Relaxed crystal structures

TaO(PO4) (P21/c), relaxed in r2SCAN:
{"group": "P2_1/c", "cell": {"a": 7.442, "b": 7.404, "c": 7.421, "beta": 119.51}, "sites": [["Ta", "4e", 0.2489, 0.7536, 0.0071], ["P", "4e", 0.2499, 0.3734, 0.2501], ["O", "4e", 0.249, 0.8209, 0.2519], ["O", "4e", 0.4427, 0.2556, 0.3476], ["O", "4e", 0.0594, 0.2529, 0.1523], ["O", "4e", 0.2513, 0.4947, 0.0824], ["O", "4e", 0.2465, 0.492, 0.4188]]}

TaO(PO4) (Cc), relaxed in B3LYP:
{"group": "Cc", "cell": {"a": 7.387, "b": 7.692, "c": 7.477, "beta": 118.8}, "sites": [["Ta", "4a", 0, 0.5048, 0.024], ["P", "4a", 0.0007, 0.1366, 0.263], ["O", "4a", -0.0002, 0.5687, 0.2639], ["O", "4a", 0.1912, 0.021, 0.3686], ["O", "4a", 0.809, 0.0224, 0.1554], ["O", "4a", 0.0189, 0.254, 0.1056], ["O", "4a", 0.9828, 0.2516, 0.4225]]}

TaO(PO4) (C2/c), relaxed in PBEsol:
{"group": "C2/c", "cell": {"a": 7.409, "b": 7.54, "c": 7.421, "beta": 119.11}, "sites": [["Ta", "4a", 0, 0, 0], ["P", "4e", 0, 0.3702, 0.25], ["O", "4e", 0, 0.9312, 0.25], ["O", "8f", 0.0097, 0.252, 0.0846], ["O", "8f", 0.192, 0.4884, 0.3522]]}
